Relaxed crystal structures

NaNi2O4 (I41/amd), relaxed in r2SCAN:
{"group": "I4_1/amd", "origin": 2, "cell": {"a": 5.985, "c": 8.021}, "sites": [["Na", "4a", 0, 0.75, 0.125], ["Ni", "8d", 0, 0, 0.5], ["O", "16h", 0, 0.0443, 0.2685]]}

Na2TcO4 (Fd-3m), relaxed in r2SCAN:
{"group": "Fd-3m", "origin": 2, "cell": {"a": 9.049}, "sites": [["Tc", "8a", 0.125, 0.125, 0.125], ["Na", "16d", 0.5, 0.5, 0.5], ["O", "32e", 0.238, 0.238, 0.238]]}
